Relaxed structures: C2/m ZnV2O6(10-1) on P63/mmc Al5C3N(0001)

2 cells of ZnV2O6(10-1) on 6 of Al5C3N(0001), with [010] along [11-20]; the film is strained by −3.8% and −5.0% in the plane and +5.1% along its normal. The learned potential PET-MAD placed the film on the substrate, for up to three pairs of terminations. DFT then relaxed up to 6 Å on each side of the interface, with the rest of the substrate held and the rest of the film rigid, and the same atoms of each slab alone.

The interface (60 Al, 36 C, 12 N, 72 O, 24 V and 12 Zn atoms), relaxed in r2SCAN+rVV10:
216
Lattice="3.3223 0 0 0 17.263 0 0 0 53.76" pbc="T T F"
N 1.663 2.874 7.185
N 0.002 5.751 7.185
N 1.663 8.628 7.185
N 0.002 11.505 7.185
N 1.663 14.383 7.185
N 0.002 17.26 7.185
Al 1.663 0.956 7.324
Al 0.002 3.833 7.324
Al 1.663 6.71 7.324
Al 0.002 9.587 7.324
Al 1.663 12.464 7.324
Al 0.002 15.342 7.324
Al 1.662 2.873 9.216
Al 0.001 5.75 9.216
Al 1.662 8.628 9.216
Al 0.001 11.505 9.216
Al 1.662 14.382 9.216
Al 0.001 17.259 9.216
C 1.663 0.955 9.536
C 0.002 3.833 9.536
C 1.663 6.71 9.536
C 0.002 9.587 9.536
C 1.663 12.464 9.536
C 0.002 15.341 9.536
Al 1.661 0.959 11.447
Al 0 3.836 11.447
Al 1.661 6.714 11.447
Al 0 9.591 11.447
Al 1.661 12.468 11.447
Al 0 15.345 11.447
C 0 0 12.438
C 1.661 2.877 12.438
C 0 5.754 12.438
C 1.661 8.632 12.438
C 0 11.509 12.438
C 1.661 14.386 12.438
Al 0 1.918 13.429
Al 1.661 4.795 13.429
Al 0 7.672 13.429
Al 1.661 10.55 13.429
Al 0 13.427 13.429
Al 1.661 16.304 13.429
C 0 1.918 15.345
C 1.661 4.795 15.345
C 0 7.672 15.345
C 1.661 10.55 15.345
C 0 13.427 15.345
C 1.661 16.304 15.345
Al 0 0 15.636
Al 1.661 2.877 15.636
Al 0 5.754 15.636
Al 1.661 8.632 15.636
Al 0 11.509 15.636
Al 1.661 14.386 15.636
N 0 0 17.627
Al 0 1.918 17.627
N 1.661 2.877 17.627
Al 1.661 4.795 17.627
N 0 5.754 17.627
Al 0 7.672 17.627
N 1.661 8.632 17.627
Al 1.661 10.55 17.627
N 0 11.509 17.627
Al 0 13.427 17.627
N 1.661 14.386 17.627
Al 1.661 16.304 17.627
Al 0 0 19.617
Al 1.661 2.877 19.617
Al 0 5.754 19.617
Al 1.661 8.632 19.617
Al 0 11.509 19.617
Al 1.661 14.386 19.617
C 0 1.918 19.909
C 1.661 4.795 19.909
C 0 7.672 19.909
C 1.661 10.55 19.909
C 0 13.427 19.909
C 1.661 16.304 19.909
Al 3.302 1.925 21.84
Al 1.679 4.785 21.829
Al 0.034 7.673 21.825
Al 1.681 10.556 21.84
Al 3.303 13.417 21.829
Al 1.627 16.304 21.825
C 3.287 -0.001 22.805
C 1.673 2.884 22.839
C 0.043 5.746 22.801
C 1.696 8.63 22.805
C 3.31 11.515 22.839
C 1.617 14.377 22.801
Al 1.617 0.94 23.827
Al 1.731 6.709 23.797
Al 0.043 9.572 23.827
Al 3.252 15.34 23.797
Al 0.043 3.858 23.853
Al 1.617 12.489 23.853
C 1.832 6.709 25.701
C 3.15 15.341 25.701
C 1.537 0.958 25.756
C 0.072 3.851 25.818
C 0.122 9.59 25.756
C 1.587 12.482 25.817
Al 1.741 2.861 26.105
Al 3.241 11.492 26.105
Al 0.178 5.797 26.188
Al 1.782 8.609 26.237
Al 1.481 14.428 26.188
Al 3.199 17.241 26.237
O 0.324 6.246 28.082
O 2.061 8.335 28.081
O 1.334 14.877 28.082
O 2.919 16.967 28.081
O 2.69 2.236 28.684
O 2.288 10.868 28.685
V 2.026 6.456 28.843
V 2.954 15.088 28.843
O 1.956 4.702 29.245
O 3.024 13.333 29.245
V 2.695 0.765 29.454
Zn 0.314 3.774 29.456
V 2.284 9.396 29.455
Zn 1.345 12.406 29.457
O 1.022 0.536 30.064
O 0.635 9.167 30.064
O 2.263 7.121 30.34
O 2.716 15.753 30.34
O 0.853 3.158 31.274
O 0.804 11.789 31.274
O 2.612 1.24 31.567
O 2.367 9.872 31.567
O 0.77 5.65 32.13
O 0.886 14.281 32.13
V 0.939 1.095 32.241
V 0.717 9.727 32.241
Zn 2.406 6.886 32.424
Zn 2.572 15.517 32.424
V 0.824 4.07 32.691
O 0.719 8.116 32.716
V 0.832 12.701 32.691
O 0.937 16.748 32.716
O 2.483 3.9 33.311
O 2.495 12.532 33.311
O 0.828 1.967 33.665
O 0.828 10.598 33.665
O 2.488 6.55 34.456
O 2.488 15.182 34.456
O 0.828 4.606 34.828
O 0.828 13.238 34.828
O 2.489 0.345 35.358
O 2.489 8.976 35.358
V 2.488 4.411 35.462
V 2.488 13.042 35.462
Zn 0.828 1.591 35.677
Zn 0.828 10.223 35.677
V 2.489 7.403 35.892
V 2.489 16.034 35.892
O 2.488 2.835 35.99
O 2.488 11.467 35.99
O 0.828 7.209 36.525
O 0.828 15.841 36.525
O 2.489 5.263 36.897
O 2.489 13.895 36.897
O 0.827 1.215 37.689
O 0.827 9.846 37.689
O 2.489 7.902 38.06
O 2.489 16.534 38.06
O 0.828 3.641 38.59
O 0.828 12.272 38.59
V 0.827 7.707 38.695
V 0.827 16.338 38.695
Zn 2.49 4.887 38.909
Zn 2.49 13.519 38.909
V 0.828 2.067 39.124
V 0.828 10.699 39.124
O 0.827 6.131 39.223
O 0.827 14.763 39.223
O 2.489 1.874 39.758
O 2.489 10.505 39.758
O 0.828 8.559 40.13
O 0.828 17.191 40.13
O 2.488 4.511 40.921
O 2.488 13.142 40.921
O 0.827 2.589 41.278
O 0.827 11.22 41.278
V 2.488 2.41 41.903
O 2.491 6.989 41.861
V 2.488 11.041 41.903
O 2.491 15.62 41.861
Zn 0.828 8.202 42.169
Zn 0.828 16.833 42.169
V 2.488 5.385 42.35
V 2.488 14.016 42.35
O 2.489 0.834 42.437
O 2.489 9.466 42.437
O 0.827 5.221 42.971
O 0.827 13.853 42.971
O 2.49 3.312 43.311
O 2.49 11.944 43.311
O 0.828 7.958 44.209
O 0.828 16.589 44.209
O 2.488 5.925 44.543
O 2.488 14.557 44.543
V 0.827 5.796 45.224
V 0.827 14.427 45.224
O 0.834 1.766 45.298
Zn 2.492 2.985 45.263
O 0.834 10.398 45.298
Zn 2.492 11.617 45.263
V 0.829 0.088 45.687
V 0.829 8.719 45.687
O 0.825 4.188 45.781
O 0.825 12.819 45.781
O 2.491 0.107 46.379
O 2.491 8.738 46.379
O 0.83 6.75 46.546
O 0.83 15.381 46.546

The strained slab of C2/m ZnV2O6(10-1) alone (72 O, 24 V and 12 Zn atoms), relaxed in r2SCAN+rVV10:
108
Lattice="3.3223 0 0 0 17.263 0 0 0 32" pbc="T T F"
O 2.485 8.332 6.751
O 2.491 16.965 6.751
O 0.824 6.343 6.912
O 0.83 14.975 6.913
O 2.492 2.269 7.508
O 2.487 10.9 7.508
V 2.487 6.362 7.605
V 2.491 14.994 7.606
Zn 0.825 3.477 8.021
O 2.483 4.681 8.007
Zn 0.828 12.109 8.021
O 2.491 13.314 8.008
V 2.491 0.659 8.071
V 2.486 9.29 8.071
O 0.83 0.525 8.745
O 0.826 9.156 8.745
O 2.488 7.118 9.084
O 2.49 15.75 9.084
O 0.828 3.124 9.977
O 0.826 11.755 9.977
O 2.489 1.196 10.314
O 2.487 9.827 10.314
O 0.827 5.61 10.836
O 0.827 14.241 10.836
V 0.828 1.05 10.946
V 0.826 9.682 10.946
Zn 2.488 6.862 11.132
Zn 2.489 15.494 11.132
V 0.827 4.033 11.381
O 0.826 8.076 11.437
V 0.827 12.665 11.381
O 0.828 16.707 11.437
O 2.488 3.87 12.011
O 2.488 12.501 12.011
O 0.827 1.929 12.37
O 0.827 10.561 12.37
O 2.488 6.513 13.162
O 2.488 15.144 13.162
O 0.827 4.569 13.533
O 0.827 13.2 13.533
O 2.489 0.307 14.063
O 2.489 8.939 14.063
V 2.487 4.373 14.168
V 2.487 13.005 14.168
Zn 0.828 1.554 14.382
Zn 0.828 10.185 14.382
V 2.488 7.365 14.597
V 2.488 15.997 14.597
O 2.488 2.798 14.696
O 2.488 11.429 14.696
O 0.827 7.172 15.231
O 0.827 15.803 15.231
O 2.488 5.226 15.602
O 2.488 13.857 15.602
O 0.827 1.177 16.394
O 0.827 9.809 16.394
O 2.488 7.865 16.766
O 2.488 16.496 16.766
O 0.828 3.603 17.295
O 0.828 12.235 17.295
V 0.826 7.669 17.4
V 0.826 16.3 17.4
Zn 2.489 4.85 17.614
Zn 2.489 13.481 17.614
V 0.827 2.03 17.829
V 0.827 10.661 17.829
O 0.827 6.094 17.928
O 0.827 14.725 17.928
O 2.488 1.836 18.463
O 2.488 10.468 18.463
O 0.827 8.521 18.835
O 0.827 17.153 18.835
O 2.488 4.473 19.626
O 2.488 13.105 19.626
O 0.826 2.551 19.983
O 0.826 11.183 19.983
V 2.487 2.372 20.608
O 2.49 6.951 20.566
V 2.487 11.004 20.608
O 2.49 15.583 20.566
Zn 0.828 8.164 20.874
Zn 0.828 16.796 20.874
O 2.488 0.797 21.143
V 2.487 5.347 21.055
O 2.488 9.428 21.143
V 2.487 13.979 21.055
O 0.826 5.184 21.676
O 0.826 13.816 21.676
O 2.49 3.275 22.016
O 2.49 11.906 22.016
O 0.827 7.92 22.914
O 0.827 16.552 22.914
O 2.487 5.888 23.248
O 2.487 14.519 23.248
V 0.826 5.758 23.929
V 0.826 14.39 23.929
O 0.833 1.729 24.004
Zn 2.491 2.947 23.968
O 0.833 10.36 24.004
Zn 2.491 11.579 23.968
V 0.828 0.05 24.392
V 0.828 8.682 24.392
O 0.825 4.15 24.486
O 0.825 12.782 24.486
O 2.49 0.069 25.084
O 2.49 8.701 25.084
O 0.829 6.712 25.251
O 0.829 15.344 25.251

The interface (60 Al, 36 C, 12 N, 72 O, 24 V and 12 Zn atoms), relaxed in r2SCAN+rVV10:
216
Lattice="3.3223 0 0 0 17.263 0 0 0 53.76" pbc="T T F"
Al 3.322 -0.001 7.162
Al 1.661 2.876 7.162
Al 3.322 5.753 7.162
Al 1.661 8.631 7.162
Al 3.322 11.508 7.162
Al 1.661 14.385 7.162
C 3.322 1.917 7.405
C 1.661 4.794 7.405
C 3.322 7.671 7.405
C 1.661 10.549 7.405
C 3.322 13.426 7.405
C 1.661 16.303 7.405
Al 0.003 1.916 9.347
Al 1.665 4.793 9.347
Al 0.003 7.67 9.347
Al 1.665 10.547 9.347
Al 0.003 13.424 9.347
Al 1.665 16.302 9.347
C 1.662 2.875 10.354
C 0.001 5.753 10.354
C 1.662 8.63 10.354
C 0.001 11.507 10.354
C 1.662 14.384 10.354
C 0.001 17.261 10.354
Al 1.661 0.958 11.339
Al 0 3.835 11.339
Al 1.661 6.712 11.339
Al 0 9.589 11.339
Al 1.661 12.466 11.339
Al 0 15.344 11.339
C 1.661 0.959 13.252
C 0 3.836 13.252
C 1.661 6.713 13.252
C 0 9.591 13.252
C 1.661 12.468 13.252
C 0 15.345 13.252
Al 0 0 13.544
Al 1.661 2.877 13.544
Al 0 5.754 13.544
Al 1.661 8.632 13.544
Al 0 11.509 13.544
Al 1.661 14.386 13.544
N 0 0 15.535
Al 1.661 0.959 15.535
N 1.661 2.877 15.535
Al 0 3.836 15.535
N 0 5.754 15.535
Al 1.661 6.713 15.535
N 1.661 8.632 15.535
Al 0 9.591 15.535
N 0 11.509 15.535
Al 1.661 12.468 15.535
N 1.661 14.386 15.535
Al 0 15.345 15.535
Al 0 0 17.525
Al 1.661 2.877 17.525
Al 0 5.754 17.525
Al 1.661 8.632 17.525
Al 0 11.509 17.525
Al 1.661 14.386 17.525
C 1.661 0.959 17.817
C 0 3.836 17.817
C 1.661 6.713 17.817
C 0 9.591 17.817
C 1.661 12.468 17.817
C 0 15.345 17.817
Al 1.661 0.959 19.733
Al 0 3.836 19.733
Al 1.661 6.713 19.733
Al 0 9.591 19.733
Al 1.661 12.468 19.733
Al 0 15.345 19.733
C 0 0 20.724
C 1.661 2.877 20.724
C 0 5.754 20.724
C 1.661 8.632 20.724
C 0 11.509 20.724
C 1.661 14.386 20.724
Al 0.013 1.913 21.708
Al 3.301 7.682 21.714
Al 1.648 10.545 21.708
Al 1.683 16.314 21.714
Al 1.651 4.787 21.759
Al 0.011 13.418 21.759
C 0.068 1.913 23.607
C 3.232 7.685 23.621
C 1.596 10.545 23.607
C 1.753 16.316 23.621
C 1.637 4.789 23.707
C 0.026 13.42 23.707
Al 0.095 0.01 24.071
Al 1.736 2.821 24.09
Al 3.302 5.795 24.057
Al 1.569 8.642 24.071
Al 3.249 11.452 24.09
Al 1.684 14.426 24.057
Al 1.643 4.787 25.942
Al 0.021 13.418 25.942
N 1.529 8.62 26.01
N 0.135 17.252 26.01
N 1.768 2.879 26.05
N 3.288 5.766 26.077
N 3.219 11.511 26.05
N 1.698 14.398 26.076
Al 3.194 7.691 26.204
Al 1.793 16.323 26.204
Al 0.117 1.917 26.311
Al 1.547 10.548 26.311
O 0.365 1.611 28.144
O 3.041 8.13 28.122
O 1.301 10.242 28.145
O 1.947 16.761 28.122
O 0.609 4.118 28.797
O 1.06 12.75 28.797
V 1.337 8.35 28.873
V 0.329 16.982 28.874
O 1.391 6.596 29.277
O 0.275 15.228 29.279
V 0.61 2.648 29.534
Zn 3.028 5.684 29.503
V 1.058 11.279 29.534
Zn 1.96 14.316 29.505
O 2.283 2.41 30.145
O 2.707 11.041 30.145
O 0.583 0.372 30.376
O 1.085 9.003 30.376
O 2.465 5.056 31.323
O 2.525 13.687 31.324
O 0.698 3.135 31.632
O 0.97 11.766 31.631
O 2.559 7.543 32.179
O 2.432 16.175 32.179
V 2.371 2.982 32.301
V 2.619 11.614 32.301
Zn 0.744 0.141 32.469
Zn 0.925 8.773 32.469
V 2.5 5.962 32.739
V 2.491 14.593 32.74
O 2.375 1.373 32.777
O 2.615 10.005 32.777
O 0.841 5.795 33.361
O 0.828 14.426 33.361
O 2.495 3.862 33.719
O 2.495 12.493 33.719
O 0.834 8.445 34.511
O 0.834 17.076 34.511
O 2.495 6.501 34.882
O 2.495 15.133 34.882
O 0.835 2.239 35.412
O 0.835 10.871 35.412
V 0.833 6.305 35.517
V 0.833 14.937 35.517
Zn 2.496 3.486 35.731
Zn 2.496 12.117 35.731
V 0.834 0.666 35.946
V 0.834 9.298 35.946
O 0.834 4.73 36.044
O 0.834 13.361 36.044
O 2.495 0.472 36.579
O 2.495 9.104 36.579
O 0.834 7.158 36.951
O 0.834 15.789 36.951
O 2.495 3.109 37.743
O 2.495 11.741 37.743
O 0.834 1.165 38.114
O 0.834 9.797 38.114
O 2.496 5.535 38.644
O 2.496 14.167 38.644
V 2.494 0.97 38.749
V 2.494 9.601 38.749
Zn 0.835 6.782 38.963
Zn 0.835 15.413 38.963
V 2.495 3.962 39.178
V 2.495 12.594 39.178
O 2.495 8.026 39.277
O 2.495 16.657 39.277
O 0.834 3.768 39.812
O 0.834 12.4 39.812
O 2.495 1.822 40.184
O 2.495 10.454 40.184
O 0.834 6.405 40.975
O 0.834 15.037 40.975
O 2.495 4.483 41.332
O 2.495 13.115 41.332
O 0.836 0.252 41.915
O 0.836 8.883 41.915
V 0.833 4.304 41.957
V 0.833 12.936 41.957
Zn 2.496 1.465 42.223
Zn 2.496 10.097 42.223
V 0.833 7.28 42.404
V 0.833 15.911 42.404
O 0.834 2.729 42.491
O 0.834 11.36 42.491
O 2.494 7.116 43.025
O 2.494 15.748 43.025
O 0.835 5.207 43.365
O 0.835 13.838 43.365
O 2.496 1.221 44.263
O 2.496 9.852 44.263
O 0.833 7.82 44.597
O 0.833 16.452 44.597
Zn 0.837 4.88 45.317
V 2.494 7.691 45.278
Zn 0.837 13.511 45.317
V 2.494 16.322 45.278
O 2.502 3.661 45.352
O 2.502 12.293 45.352
V 2.497 1.982 45.741
V 2.497 10.614 45.741
O 2.493 6.083 45.835
O 2.493 14.714 45.835
O 0.836 2.001 46.433
O 0.836 10.633 46.433
O 2.498 0.013 46.6
O 2.498 8.644 46.6
